Relaxed structures from a DFT study of F at the coincidence interface of Rh(111) with two sheets of graphene

They can include metastable forms and reference structures, such as a clean host or a free molecule. Learned potentials proposed many of the starting structures, and made any amorphous part.

A slab (C64FRh91), relaxed in r2SCAN+rVV10 with the first 45 atoms held:
156
Lattice="9.3746 2.3196 0 -6.6962 6.9589 0 0 0 32.23" pbc="T T F"
C -3.356 3.497 9.67
C 5.347 3.485 9.67
C 4 3.873 9.671
C 6.356 4.457 9.671
C 3.663 5.233 9.67
C 4.673 6.205 9.671
C 5.68 2.144 9.925
C 3.005 2.914 9.928
C 7.684 4.075 9.928
C -2.361 4.456 9.925
C 2.336 5.615 9.925
C 4.34 7.546 9.928
C 4.676 1.186 10.109
C 3.344 1.572 10.128
C 7.012 1.767 10.12
C -0.698 2.72 10.128
C 8.012 2.727 10.109
C 1.674 3.304 10.109
C -1.03 4.066 10.109
C 1.343 4.65 10.12
C -2.7 5.798 10.12
C -4.032 6.185 10.109
C 2.008 6.963 10.109
C 3.008 7.923 10.128
C 2.346 0.584 10.385
C 0.992 0.979 10.434
C 0.657 2.349 10.385
C 9.347 2.323 10.385
C -0.012 5.023 10.369
C -0.347 6.391 10.406
C -1.7 6.785 10.369
C 0.67 7.366 10.369
Rh 0.968 2.531 12.643
Rh 9.034 2.502 12.643
Rh -0.329 4.842 12.638
Rh -4.348 7.182 12.643
Rh -1.699 7.15 12.638
Rh 0.985 7.182 12.638
Rh -1.703 2.513 12.715
Rh 3.668 2.546 12.715
Rh 6.334 2.536 12.712
Rh -3.027 4.827 12.712
Rh 5.01 4.845 12.739
Rh 2.348 4.853 12.712
Rh 3.69 7.157 12.715
C 4.07 3.852 6.531
C 6.415 4.432 6.538
C 5.075 4.818 6.501
C 4.74 6.172 6.529
C 5.744 2.112 6.609
C 4.405 2.499 6.587
C -1.956 3.078 6.59
C 6.749 3.079 6.592
C 1.727 3.273 6.65
C 2.731 4.238 6.577
C -2.291 4.432 6.606
C -3.63 4.819 6.584
C 2.396 5.592 6.594
C 3.401 6.559 6.577
C 3.066 7.911 6.65
C 1.057 0.953 6.706
C -0.283 1.339 6.683
C 3.401 1.533 6.656
C 2.062 1.919 6.678
C -0.618 2.692 6.658
C 8.087 2.693 6.659
C 0.388 3.658 6.671
C 0.053 5.012 6.675
C -1.287 5.398 6.669
C 1.058 5.978 6.662
C -3.965 6.171 6.654
C -5.304 6.557 6.677
C -1.621 6.752 6.681
C -2.961 7.138 6.676
C 0.722 7.332 6.677
C -0.617 7.719 6.672
C 1.727 8.298 6.673
Rh 5.011 1.739 14.85
Rh -1.677 4.081 14.848
Rh 0.988 4.06 14.839
Rh -3.032 6.401 14.841
Rh -0.347 6.393 14.841
Rh 1.007 8.714 14.841
Rh -0.338 1.748 14.858
Rh 2.326 1.747 14.86
Rh 3.659 4.064 14.86
Rh 6.361 4.066 14.859
Rh -5.705 6.4 14.86
Rh 2.319 6.397 14.851
Rh 5.007 6.404 14.859
Rh 0.992 0.978 17.023
Rh 3.676 0.978 17.019
Rh -3.029 3.3 17.019
Rh -0.35 3.304 17.014
Rh 2.328 3.299 17.028
Rh 5.01 3.3 17.02
Rh 7.687 3.303 17.028
Rh -4.365 5.618 17.024
Rh -1.685 5.617 17.019
Rh 0.992 5.618 17.013
Rh 3.671 5.617 17.021
Rh -0.346 7.939 17.013
Rh 2.327 7.934 17.021
Rh -1.686 2.52 19.215
Rh 0.995 2.525 19.218
Rh 3.669 2.526 19.218
Rh 6.351 2.521 19.214
Rh 9.03 2.525 19.224
Rh -0.35 4.848 19.21
Rh 2.33 4.846 19.217
Rh 5.011 4.844 19.212
Rh -3.025 4.852 19.217
Rh -4.364 7.169 19.222
Rh -1.687 7.168 19.213
Rh 0.992 7.166 19.214
Rh 3.672 7.169 19.22
Rh -0.344 1.757 21.413
Rh 2.328 1.758 21.421
Rh 5.011 1.754 21.404
Rh -1.684 4.068 21.407
Rh 0.987 4.076 21.408
Rh 3.667 4.074 21.415
Rh 6.355 4.075 21.416
Rh -5.703 6.393 21.417
Rh -3.02 6.387 21.416
Rh -0.347 6.387 21.415
Rh 2.332 6.391 21.412
Rh 5.013 6.392 21.412
Rh 0.995 8.715 21.415
Rh 0.988 0.979 23.58
Rh 3.673 0.981 23.572
Rh -3.023 3.305 23.578
Rh -0.346 3.301 23.575
Rh 2.352 3.288 23.625
Rh 5.011 3.298 23.57
Rh 7.666 3.289 23.625
Rh -4.365 5.621 23.581
Rh -1.683 5.644 23.625
Rh 0.996 5.617 23.58
Rh 3.673 5.62 23.579
Rh -0.347 7.939 23.572
Rh 2.331 7.937 23.581
Rh -1.681 2.537 25.733
Rh 0.981 2.528 25.733
Rh 3.636 2.543 25.746
Rh 6.379 2.549 25.746
Rh 9.032 2.53 25.735
Rh -3.028 4.842 25.734
Rh -0.342 4.838 25.734
Rh 2.328 4.852 25.734
Rh 5.01 4.877 25.724
Rh -1.683 7.129 25.748
Rh -4.39 7.151 25.724
Rh 1.018 7.153 25.725
Rh 3.671 7.167 25.733
F 5.008 1.758 27.306

A slab (C64Rh91), relaxed in r2SCAN+rVV10 with the first 45 atoms held:
155
Lattice="9.3746 2.3196 0 -6.6962 6.9589 0 0 0 32.23" pbc="T T F"
C -3.356 3.497 9.67
C 5.347 3.485 9.67
C 4 3.873 9.671
C 6.356 4.457 9.671
C 3.663 5.233 9.67
C 4.673 6.205 9.671
C 5.68 2.144 9.925
C 3.005 2.914 9.928
C 7.684 4.075 9.928
C -2.361 4.456 9.925
C 2.336 5.615 9.925
C 4.34 7.546 9.928
C 4.676 1.186 10.109
C 3.344 1.572 10.128
C 7.012 1.767 10.12
C -0.698 2.72 10.128
C 8.012 2.727 10.109
C 1.674 3.304 10.109
C -1.03 4.066 10.109
C 1.343 4.65 10.12
C -2.7 5.798 10.12
C -4.032 6.185 10.109
C 2.008 6.963 10.109
C 3.008 7.923 10.128
C 2.346 0.584 10.385
C 0.992 0.979 10.434
C 0.657 2.349 10.385
C 9.347 2.323 10.385
C -0.012 5.023 10.369
C -0.347 6.391 10.406
C -1.7 6.785 10.369
C 0.67 7.366 10.369
Rh 0.968 2.531 12.643
Rh 9.034 2.502 12.643
Rh -0.329 4.842 12.638
Rh -4.348 7.182 12.643
Rh -1.699 7.15 12.638
Rh 0.985 7.182 12.638
Rh -1.703 2.513 12.715
Rh 3.668 2.546 12.715
Rh 6.334 2.536 12.712
Rh -3.027 4.827 12.712
Rh 5.01 4.845 12.739
Rh 2.348 4.853 12.712
Rh 3.69 7.157 12.715
C 4.048 3.904 6.53
C 6.393 4.484 6.533
C 5.053 4.87 6.501
C 4.718 6.224 6.534
C 5.722 2.164 6.601
C 4.383 2.55 6.582
C -1.978 3.13 6.587
C 6.727 3.13 6.583
C 2.709 4.29 6.582
C -2.313 4.484 6.606
C -3.652 4.871 6.587
C 2.374 5.644 6.601
C 3.379 6.61 6.584
C 1.035 1.005 6.706
C -0.305 1.391 6.68
C 3.379 1.585 6.653
C 2.04 1.971 6.678
C -0.64 2.744 6.655
C 8.065 2.745 6.654
C 1.705 3.325 6.652
C 0.365 3.71 6.673
C 0.03 5.064 6.678
C -1.309 5.45 6.669
C 1.036 6.03 6.666
C -3.987 6.223 6.656
C -5.326 6.609 6.68
C -1.644 6.804 6.678
C -2.983 7.19 6.674
C 0.7 7.384 6.676
C -0.639 7.771 6.666
C 3.044 7.963 6.654
C 1.705 8.35 6.672
Rh 5.012 1.739 14.85
Rh -1.674 4.08 14.85
Rh 0.987 4.06 14.84
Rh -3.033 6.403 14.84
Rh -0.346 6.392 14.841
Rh 2.319 6.397 14.85
Rh 1.006 8.713 14.84
Rh -0.337 1.749 14.86
Rh 2.325 1.747 14.859
Rh 3.661 4.064 14.859
Rh 6.362 4.068 14.859
Rh -5.705 6.401 14.859
Rh 5.008 6.404 14.859
Rh 0.993 0.98 17.024
Rh 3.677 0.979 17.021
Rh -3.028 3.3 17.02
Rh -0.349 3.305 17.021
Rh 2.332 3.3 17.024
Rh 5.012 3.301 17.021
Rh 7.687 3.3 17.023
Rh -4.364 5.618 17.023
Rh -1.687 5.619 17.014
Rh 0.992 5.618 17.014
Rh 3.671 5.617 17.02
Rh -0.346 7.939 17.014
Rh 2.328 7.934 17.02
Rh -1.683 2.524 19.218
Rh 0.992 2.525 19.221
Rh 3.668 2.526 19.219
Rh 6.353 2.523 19.214
Rh 9.031 2.527 19.221
Rh -0.347 4.845 19.213
Rh 2.328 4.846 19.214
Rh 5.011 4.846 19.211
Rh -3.023 4.85 19.214
Rh -4.365 7.168 19.221
Rh -1.685 7.167 19.213
Rh 0.995 7.165 19.213
Rh 3.673 7.169 19.219
Rh -0.346 1.754 21.417
Rh 2.334 1.755 21.417
Rh 5.012 1.754 21.413
Rh -1.684 4.073 21.412
Rh 0.994 4.075 21.413
Rh 3.674 4.074 21.413
Rh 6.35 4.073 21.412
Rh -5.701 6.392 21.418
Rh -3.022 6.392 21.413
Rh -0.345 6.393 21.411
Rh 2.334 6.393 21.413
Rh 5.013 6.392 21.413
Rh 0.993 8.712 21.413
Rh 0.994 0.981 23.585
Rh 3.674 0.981 23.585
Rh -3.023 3.301 23.583
Rh -0.345 3.302 23.585
Rh 2.333 3.302 23.585
Rh 5.012 3.301 23.584
Rh 7.69 3.3 23.585
Rh -4.362 5.62 23.586
Rh -1.683 5.62 23.585
Rh 0.994 5.621 23.586
Rh 3.673 5.621 23.583
Rh -0.345 7.939 23.586
Rh 2.333 7.94 23.585
Rh -1.686 2.529 25.734
Rh 0.993 2.529 25.734
Rh 3.672 2.529 25.734
Rh 6.349 2.528 25.734
Rh 9.028 2.529 25.734
Rh -3.025 4.848 25.734
Rh -0.346 4.848 25.734
Rh 2.333 4.849 25.733
Rh 5.011 4.848 25.733
Rh -4.364 7.168 25.733
Rh -1.686 7.169 25.735
Rh 0.993 7.168 25.734
Rh 3.672 7.168 25.734

A slab (C64FRh91), relaxed in r2SCAN+rVV10 with the first 45 atoms held:
156
Lattice="9.3746 2.3196 0 -6.6962 6.9589 0 0 0 32.23" pbc="T T F"
C -3.356 3.497 9.67
C 5.347 3.485 9.67
C 4 3.873 9.671
C 6.356 4.457 9.671
C 3.663 5.233 9.67
C 4.673 6.205 9.671
C 5.68 2.144 9.925
C 3.005 2.914 9.928
C 7.684 4.075 9.928
C -2.361 4.456 9.925
C 2.336 5.615 9.925
C 4.34 7.546 9.928
C 4.676 1.186 10.109
C 3.344 1.572 10.128
C 7.012 1.767 10.12
C -0.698 2.72 10.128
C 8.012 2.727 10.109
C 1.674 3.304 10.109
C -1.03 4.066 10.109
C 1.343 4.65 10.12
C -2.7 5.798 10.12
C -4.032 6.185 10.109
C 2.008 6.963 10.109
C 3.008 7.923 10.128
C 2.346 0.584 10.385
C 0.992 0.979 10.434
C 0.657 2.349 10.385
C 9.347 2.323 10.385
C -0.012 5.023 10.369
C -0.347 6.391 10.406
C -1.7 6.785 10.369
C 0.67 7.366 10.369
Rh 0.968 2.531 12.643
Rh 9.034 2.502 12.643
Rh -0.329 4.842 12.638
Rh -4.348 7.182 12.643
Rh -1.699 7.15 12.638
Rh 0.985 7.182 12.638
Rh -1.703 2.513 12.715
Rh 3.668 2.546 12.715
Rh 6.334 2.536 12.712
Rh -3.027 4.827 12.712
Rh 5.01 4.845 12.739
Rh 2.348 4.853 12.712
Rh 3.69 7.157 12.715
F 3.673 5.176 4.602
C 3.737 5.161 6.112
C 5.104 4.767 6.425
C -3.282 3.412 6.541
C 5.426 3.425 6.545
C 2.735 4.182 6.514
C 3.411 6.525 6.509
C 4.421 2.449 6.593
C 3.077 2.844 6.62
C -3.613 4.774 6.586
C -4.961 5.155 6.613
C -1.607 1.679 6.726
C -1.943 3.03 6.682
C 6.763 3.034 6.684
C 1.415 4.574 6.664
C -1.271 5.349 6.738
C -2.615 5.733 6.699
C 1.071 5.932 6.679
C -0.262 6.316 6.749
C 2.085 6.897 6.661
C -2.947 7.091 6.739
C -0.601 7.673 6.74
C -1.942 8.064 6.703
C -0.267 1.292 6.815
C 2.079 1.875 6.775
C 0.739 2.259 6.809
C 0.406 3.612 6.775
C -0.938 3.998 6.752
C -5.289 6.507 6.769
C -6.628 6.896 6.806
C -4.283 7.477 6.783
C 1.744 8.249 6.772
C 0.402 8.638 6.753
Rh 5.012 1.739 14.849
Rh -1.675 4.08 14.849
Rh 0.987 4.06 14.84
Rh -3.033 6.403 14.839
Rh -0.346 6.392 14.84
Rh 2.319 6.397 14.849
Rh 1.006 8.713 14.84
Rh -0.337 1.749 14.859
Rh 2.325 1.746 14.859
Rh 3.661 4.064 14.858
Rh 6.362 4.068 14.858
Rh -5.705 6.401 14.859
Rh 5.008 6.404 14.858
Rh 0.992 0.98 17.024
Rh 3.676 0.979 17.02
Rh -3.028 3.3 17.02
Rh -0.35 3.305 17.02
Rh 2.332 3.3 17.023
Rh 5.011 3.301 17.021
Rh 7.687 3.3 17.023
Rh -4.365 5.618 17.023
Rh -1.687 5.619 17.014
Rh 0.992 5.618 17.014
Rh 3.671 5.617 17.02
Rh -0.347 7.939 17.013
Rh 2.327 7.934 17.02
Rh -1.684 2.524 19.218
Rh 0.991 2.525 19.221
Rh 3.668 2.526 19.218
Rh 6.352 2.523 19.214
Rh 9.03 2.527 19.221
Rh -0.348 4.845 19.213
Rh 2.327 4.846 19.213
Rh 5.01 4.846 19.211
Rh -3.023 4.85 19.213
Rh -4.365 7.168 19.221
Rh -1.686 7.167 19.213
Rh 0.994 7.165 19.213
Rh 3.672 7.169 19.218
Rh -0.347 1.754 21.417
Rh 2.334 1.755 21.417
Rh 5.012 1.754 21.412
Rh -1.685 4.073 21.412
Rh 0.994 4.075 21.412
Rh 3.673 4.074 21.412
Rh 6.35 4.073 21.412
Rh -5.702 6.392 21.417
Rh -3.022 6.392 21.412
Rh -0.346 6.393 21.411
Rh 2.333 6.393 21.412
Rh 5.012 6.392 21.412
Rh 0.993 8.712 21.412
Rh 0.994 0.981 23.585
Rh 3.673 0.981 23.584
Rh -3.024 3.301 23.583
Rh -0.346 3.302 23.584
Rh 2.333 3.301 23.585
Rh 5.011 3.3 23.583
Rh 7.689 3.3 23.585
Rh -4.363 5.62 23.585
Rh -1.684 5.62 23.585
Rh 0.993 5.621 23.586
Rh 3.672 5.621 23.583
Rh -0.346 7.939 23.585
Rh 2.332 7.94 23.584
Rh -1.687 2.528 25.733
Rh 0.993 2.529 25.733
Rh 3.671 2.529 25.733
Rh 6.348 2.529 25.733
Rh 9.028 2.529 25.733
Rh -3.025 4.848 25.733
Rh -0.347 4.848 25.734
Rh 2.332 4.849 25.733
Rh 5.01 4.848 25.733
Rh -4.365 7.168 25.733
Rh -1.687 7.168 25.734
Rh 0.993 7.168 25.734
Rh 3.672 7.168 25.733

A slab (C64FRh91), relaxed in r2SCAN+rVV10 with the first 45 atoms held:
156
Lattice="9.3746 2.3196 0 -6.6962 6.9589 0 0 0 32.23" pbc="T T F"
C -3.356 3.497 9.67
C 5.347 3.485 9.67
C 4 3.873 9.671
C 6.356 4.457 9.671
C 3.663 5.233 9.67
C 4.673 6.205 9.671
C 5.68 2.144 9.925
C 3.005 2.914 9.928
C 7.684 4.075 9.928
C -2.361 4.456 9.925
C 2.336 5.615 9.925
C 4.34 7.546 9.928
C 4.676 1.186 10.109
C 3.344 1.572 10.128
C 7.012 1.767 10.12
C -0.698 2.72 10.128
C 8.012 2.727 10.109
C 1.674 3.304 10.109
C -1.03 4.066 10.109
C 1.343 4.65 10.12
C -2.7 5.798 10.12
C -4.032 6.185 10.109
C 2.008 6.963 10.109
C 3.008 7.923 10.128
C 2.346 0.584 10.385
C 0.992 0.979 10.434
C 0.657 2.349 10.385
C 9.347 2.323 10.385
C -0.012 5.023 10.369
C -0.347 6.391 10.406
C -1.7 6.785 10.369
C 0.67 7.366 10.369
Rh 0.968 2.531 12.643
Rh 9.034 2.502 12.643
Rh -0.329 4.842 12.638
Rh -4.348 7.182 12.643
Rh -1.699 7.15 12.638
Rh 0.985 7.182 12.638
Rh -1.703 2.513 12.715
Rh 3.668 2.546 12.715
Rh 6.334 2.536 12.712
Rh -3.027 4.827 12.712
Rh 5.01 4.845 12.739
Rh 2.348 4.853 12.712
Rh 3.69 7.157 12.715
F -3.054 7.23 4.637
C -3.078 7.243 6.159
C 3.276 1.652 6.499
C 4.279 2.605 6.532
C -3.755 4.929 6.544
C -4.096 6.269 6.507
C -1.731 6.855 6.543
C 1.95 2.025 6.633
C 5.627 2.221 6.553
C -2.077 3.19 6.6
C 6.626 3.181 6.592
C 3.948 3.959 6.586
C -2.41 4.536 6.565
C 6.293 4.539 6.555
C 4.955 4.925 6.561
C -1.409 5.512 6.64
C 4.618 6.279 6.594
C -5.417 6.661 6.638
C -0.742 7.82 6.632
C 0.936 1.059 6.66
C -0.397 1.444 6.691
C -0.736 2.801 6.687
C 7.968 2.797 6.683
C 1.609 3.378 6.718
C 0.266 3.764 6.749
C 2.611 4.346 6.673
C 2.275 5.699 6.722
C 3.28 6.665 6.678
C 2.948 8.017 6.722
C 1.606 8.406 6.746
C -0.071 5.12 6.755
C 0.934 6.086 6.772
C 0.598 7.439 6.751
Rh 5.012 1.739 14.849
Rh -1.675 4.08 14.85
Rh 0.987 4.059 14.84
Rh -3.033 6.403 14.84
Rh -0.346 6.392 14.84
Rh 2.319 6.397 14.849
Rh 1.006 8.713 14.84
Rh -0.337 1.749 14.86
Rh 2.325 1.747 14.859
Rh 3.661 4.064 14.858
Rh 6.361 4.068 14.858
Rh -5.705 6.401 14.859
Rh 5.008 6.404 14.858
Rh 0.992 0.98 17.024
Rh 3.676 0.979 17.02
Rh -3.028 3.3 17.02
Rh -0.35 3.305 17.02
Rh 2.332 3.3 17.023
Rh 5.011 3.301 17.02
Rh 7.687 3.3 17.023
Rh -4.365 5.618 17.023
Rh -1.687 5.619 17.013
Rh 0.992 5.619 17.014
Rh 3.671 5.617 17.02
Rh -0.347 7.939 17.013
Rh 2.327 7.934 17.02
Rh -1.684 2.524 19.218
Rh 0.991 2.525 19.221
Rh 3.668 2.526 19.218
Rh 6.352 2.523 19.214
Rh 9.03 2.527 19.22
Rh -0.348 4.845 19.213
Rh 2.328 4.846 19.213
Rh 5.01 4.846 19.211
Rh -3.023 4.85 19.213
Rh -4.365 7.168 19.221
Rh -1.686 7.167 19.213
Rh 0.994 7.165 19.213
Rh 3.672 7.169 19.218
Rh -0.347 1.754 21.417
Rh 2.334 1.755 21.417
Rh 5.012 1.754 21.412
Rh -1.685 4.073 21.412
Rh 0.994 4.075 21.412
Rh 3.673 4.074 21.412
Rh 6.35 4.073 21.412
Rh -5.702 6.392 21.417
Rh -3.022 6.392 21.412
Rh -0.345 6.393 21.411
Rh 2.333 6.393 21.412
Rh 5.012 6.392 21.412
Rh 0.993 8.712 21.412
Rh 0.994 0.981 23.584
Rh 3.673 0.981 23.584
Rh -3.024 3.301 23.582
Rh -0.346 3.302 23.584
Rh 2.333 3.301 23.585
Rh 5.011 3.3 23.583
Rh 7.689 3.3 23.585
Rh -4.363 5.62 23.585
Rh -1.684 5.62 23.585
Rh 0.993 5.621 23.585
Rh 3.672 5.621 23.582
Rh -0.346 7.939 23.585
Rh 2.332 7.94 23.584
Rh -1.687 2.528 25.733
Rh 0.993 2.529 25.733
Rh 3.671 2.529 25.733
Rh 6.348 2.529 25.733
Rh 9.028 2.529 25.733
Rh -3.025 4.848 25.733
Rh -0.347 4.848 25.734
Rh 2.332 4.849 25.733
Rh 5.01 4.848 25.732
Rh -4.365 7.168 25.733
Rh -1.687 7.168 25.734
Rh 0.993 7.168 25.734
Rh 3.672 7.168 25.733

A slab (C64Rh91), relaxed in r2SCAN+rVV10 with the first 45 atoms held:
155
Lattice="9.3746 2.3196 0 -6.6962 6.9589 0 0 0 32.23" pbc="T T F"
C -3.356 3.497 9.67
C 5.347 3.485 9.67
C 4 3.873 9.671
C 6.356 4.457 9.671
C 3.663 5.233 9.67
C 4.673 6.205 9.671
C 5.68 2.144 9.925
C 3.005 2.914 9.928
C 7.684 4.075 9.928
C -2.361 4.456 9.925
C 2.336 5.615 9.925
C 4.34 7.546 9.928
C 4.676 1.186 10.109
C 3.344 1.572 10.128
C 7.012 1.767 10.12
C -0.698 2.72 10.128
C 8.012 2.727 10.109
C 1.674 3.304 10.109
C -1.03 4.066 10.109
C 1.343 4.65 10.12
C -2.7 5.798 10.12
C -4.032 6.185 10.109
C 2.008 6.963 10.109
C 3.008 7.923 10.128
C 2.346 0.584 10.385
C 0.992 0.979 10.434
C 0.657 2.349 10.385
C 9.347 2.323 10.385
C -0.012 5.023 10.369
C -0.347 6.391 10.406
C -1.7 6.785 10.369
C 0.67 7.366 10.369
Rh 0.968 2.531 12.643
Rh 9.034 2.502 12.643
Rh -0.329 4.842 12.638
Rh -4.348 7.182 12.643
Rh -1.699 7.15 12.638
Rh 0.985 7.182 12.638
Rh -1.703 2.513 12.715
Rh 3.668 2.546 12.715
Rh 6.334 2.536 12.712
Rh -3.027 4.827 12.712
Rh 5.01 4.845 12.739
Rh 2.348 4.853 12.712
Rh 3.69 7.157 12.715
C 3.931 3.912 6.534
C 6.276 4.492 6.527
C 4.936 4.878 6.5
C 4.601 6.232 6.537
C 5.606 2.172 6.597
C 4.266 2.558 6.582
C 7.949 2.752 6.649
C -2.094 3.138 6.58
C 6.611 3.138 6.577
C 2.592 4.298 6.59
C -2.429 4.492 6.602
C -3.769 4.879 6.586
C 2.258 5.652 6.611
C 3.262 6.618 6.592
C 0.918 1.012 6.708
C -0.422 1.399 6.676
C 3.263 1.593 6.655
C 1.923 1.979 6.682
C -0.756 2.752 6.651
C 1.589 3.333 6.658
C 0.249 3.718 6.675
C -0.086 5.072 6.679
C -1.426 5.458 6.667
C 0.919 6.038 6.672
C -4.104 6.231 6.658
C -5.443 6.617 6.684
C -1.76 6.811 6.676
C -3.099 7.198 6.674
C 0.584 7.391 6.678
C -0.756 7.778 6.664
C 2.928 7.971 6.659
C 1.588 8.358 6.673
Rh 5.012 1.739 14.85
Rh -1.675 4.08 14.85
Rh 0.987 4.06 14.84
Rh -3.033 6.403 14.84
Rh -0.346 6.392 14.841
Rh 2.319 6.397 14.85
Rh 1.006 8.713 14.84
Rh -0.337 1.749 14.86
Rh 2.325 1.747 14.859
Rh 3.661 4.064 14.859
Rh 6.361 4.068 14.859
Rh -5.705 6.401 14.859
Rh 5.008 6.404 14.859
Rh 0.992 0.98 17.024
Rh 3.676 0.979 17.02
Rh -3.028 3.3 17.02
Rh -0.35 3.305 17.02
Rh 2.332 3.3 17.023
Rh 5.011 3.301 17.02
Rh 7.686 3.3 17.023
Rh -4.365 5.618 17.023
Rh -1.687 5.619 17.014
Rh 0.991 5.618 17.014
Rh 3.67 5.617 17.02
Rh -0.347 7.939 17.014
Rh 2.327 7.934 17.02
Rh -1.684 2.524 19.218
Rh 0.991 2.525 19.221
Rh 3.667 2.526 19.218
Rh 6.352 2.523 19.214
Rh 9.03 2.527 19.22
Rh -0.348 4.845 19.213
Rh 2.327 4.846 19.213
Rh 5.01 4.846 19.211
Rh -3.024 4.85 19.213
Rh -4.366 7.168 19.221
Rh -1.686 7.167 19.213
Rh 0.994 7.165 19.213
Rh 3.672 7.169 19.218
Rh -0.347 1.754 21.417
Rh 2.333 1.755 21.417
Rh 5.011 1.754 21.412
Rh -1.685 4.073 21.412
Rh 0.993 4.075 21.412
Rh 3.673 4.074 21.412
Rh 6.349 4.074 21.412
Rh -5.702 6.392 21.417
Rh -3.023 6.392 21.412
Rh -0.346 6.393 21.41
Rh 2.333 6.393 21.412
Rh 5.012 6.392 21.412
Rh 0.992 8.712 21.412
Rh 0.993 0.981 23.584
Rh 3.672 0.981 23.584
Rh -3.024 3.301 23.583
Rh -0.346 3.302 23.584
Rh 2.332 3.302 23.585
Rh 5.011 3.3 23.583
Rh 7.689 3.3 23.585
Rh -4.363 5.62 23.585
Rh -1.684 5.62 23.585
Rh 0.993 5.621 23.585
Rh 3.672 5.621 23.582
Rh -0.346 7.939 23.585
Rh 2.332 7.94 23.584
Rh -1.687 2.529 25.733
Rh 0.992 2.529 25.733
Rh 3.67 2.529 25.733
Rh 6.348 2.529 25.733
Rh 9.027 2.529 25.733
Rh -3.025 4.848 25.733
Rh -0.348 4.848 25.734
Rh 2.331 4.849 25.733
Rh 5.01 4.848 25.732
Rh -4.365 7.168 25.733
Rh -1.687 7.168 25.734
Rh 0.992 7.168 25.734
Rh 3.671 7.168 25.733

A slab (C64FRh91), relaxed in r2SCAN+rVV10 with the first 45 atoms held:
156
Lattice="9.3746 2.3196 0 -6.6962 6.9589 0 0 0 32.23" pbc="T T F"
C -3.356 3.497 9.67
C 5.347 3.485 9.67
C 4 3.873 9.671
C 6.356 4.457 9.671
C 3.663 5.233 9.67
C 4.673 6.205 9.671
C 5.68 2.144 9.925
C 3.005 2.914 9.928
C 7.684 4.075 9.928
C -2.361 4.456 9.925
C 2.336 5.615 9.925
C 4.34 7.546 9.928
C 4.676 1.186 10.109
C 3.344 1.572 10.128
C 7.012 1.767 10.12
C -0.698 2.72 10.128
C 8.012 2.727 10.109
C 1.674 3.304 10.109
C -1.03 4.066 10.109
C 1.343 4.65 10.12
C -2.7 5.798 10.12
C -4.032 6.185 10.109
C 2.008 6.963 10.109
C 3.008 7.923 10.128
C 2.346 0.584 10.385
C 0.992 0.979 10.434
C 0.657 2.349 10.385
C 9.347 2.323 10.385
C -0.012 5.023 10.369
C -0.347 6.391 10.406
C -1.7 6.785 10.369
C 0.67 7.366 10.369
Rh 0.968 2.531 12.643
Rh 9.034 2.502 12.643
Rh -0.329 4.842 12.638
Rh -4.348 7.182 12.643
Rh -1.699 7.15 12.638
Rh 0.985 7.182 12.638
Rh -1.703 2.513 12.715
Rh 3.668 2.546 12.715
Rh 6.334 2.536 12.712
Rh -3.027 4.827 12.712
Rh 5.01 4.845 12.739
Rh 2.348 4.853 12.712
Rh 3.69 7.157 12.715
F -2.058 3.005 4.614
C -2.142 2.996 6.128
C 5.862 5.706 6.421
C 5.204 3.377 6.53
C 7.555 3.947 6.506
C 4.872 4.739 6.493
C 4.206 2.417 6.635
C 6.552 2.996 6.587
C -1.145 3.969 6.551
C -3.835 4.727 6.562
C 3.533 5.122 6.617
C -2.83 5.701 6.633
C -0.494 1.255 6.657
C 1.854 1.835 6.71
C 0.521 2.22 6.666
C 2.863 2.803 6.666
C 0.178 3.577 6.666
C 2.529 4.153 6.68
C 1.187 4.54 6.747
C -1.487 5.305 6.669
C -5.507 6.473 6.748
C 3.197 6.473 6.687
C -3.163 7.047 6.71
C -4.505 7.438 6.728
C 4.203 7.437 6.675
C -2.157 8.02 6.718
C 0.184 8.604 6.749
C 0.853 5.892 6.797
C -0.487 6.276 6.798
C 1.859 6.86 6.786
C -0.822 7.634 6.778
C 1.522 8.215 6.787
C 2.525 9.182 6.76
Rh 5.012 1.739 14.85
Rh -1.675 4.08 14.85
Rh 0.987 4.059 14.84
Rh -3.033 6.403 14.84
Rh -0.346 6.392 14.84
Rh 2.319 6.397 14.849
Rh 1.006 8.713 14.84
Rh -0.337 1.749 14.86
Rh 2.325 1.746 14.859
Rh 3.661 4.064 14.859
Rh 6.362 4.068 14.858
Rh -5.705 6.401 14.86
Rh 5.008 6.404 14.858
Rh 0.992 0.98 17.025
Rh 3.676 0.979 17.02
Rh -3.028 3.3 17.02
Rh -0.349 3.305 17.02
Rh 2.332 3.3 17.023
Rh 5.011 3.301 17.021
Rh 7.687 3.3 17.023
Rh -4.365 5.618 17.023
Rh -1.687 5.619 17.014
Rh 0.992 5.618 17.014
Rh 3.671 5.617 17.02
Rh -0.347 7.939 17.014
Rh 2.327 7.934 17.02
Rh -1.684 2.524 19.218
Rh 0.991 2.525 19.221
Rh 3.668 2.526 19.218
Rh 6.352 2.523 19.214
Rh 9.031 2.527 19.221
Rh -0.348 4.845 19.213
Rh 2.328 4.846 19.214
Rh 5.01 4.846 19.211
Rh -3.023 4.85 19.214
Rh -4.365 7.168 19.221
Rh -1.686 7.167 19.213
Rh 0.994 7.165 19.213
Rh 3.672 7.169 19.218
Rh -0.347 1.754 21.417
Rh 2.334 1.755 21.417
Rh 5.012 1.754 21.412
Rh -1.685 4.073 21.412
Rh 0.994 4.075 21.413
Rh 3.673 4.074 21.413
Rh 6.35 4.073 21.412
Rh -5.702 6.392 21.417
Rh -3.022 6.392 21.413
Rh -0.345 6.393 21.411
Rh 2.333 6.393 21.413
Rh 5.012 6.392 21.412
Rh 0.993 8.712 21.413
Rh 0.994 0.981 23.585
Rh 3.673 0.981 23.585
Rh -3.024 3.301 23.583
Rh -0.346 3.302 23.585
Rh 2.333 3.301 23.585
Rh 5.011 3.3 23.583
Rh 7.689 3.3 23.585
Rh -4.362 5.62 23.585
Rh -1.684 5.62 23.586
Rh 0.993 5.621 23.586
Rh 3.672 5.621 23.583
Rh -0.346 7.939 23.586
Rh 2.332 7.939 23.585
Rh -1.686 2.528 25.734
Rh 0.993 2.529 25.734
Rh 3.671 2.529 25.734
Rh 6.348 2.529 25.734
Rh 9.028 2.529 25.734
Rh -3.025 4.848 25.734
Rh -0.347 4.848 25.734
Rh 2.332 4.849 25.733
Rh 5.01 4.848 25.733
Rh -4.365 7.168 25.734
Rh -1.687 7.168 25.735
Rh 0.993 7.168 25.734
Rh 3.672 7.168 25.734
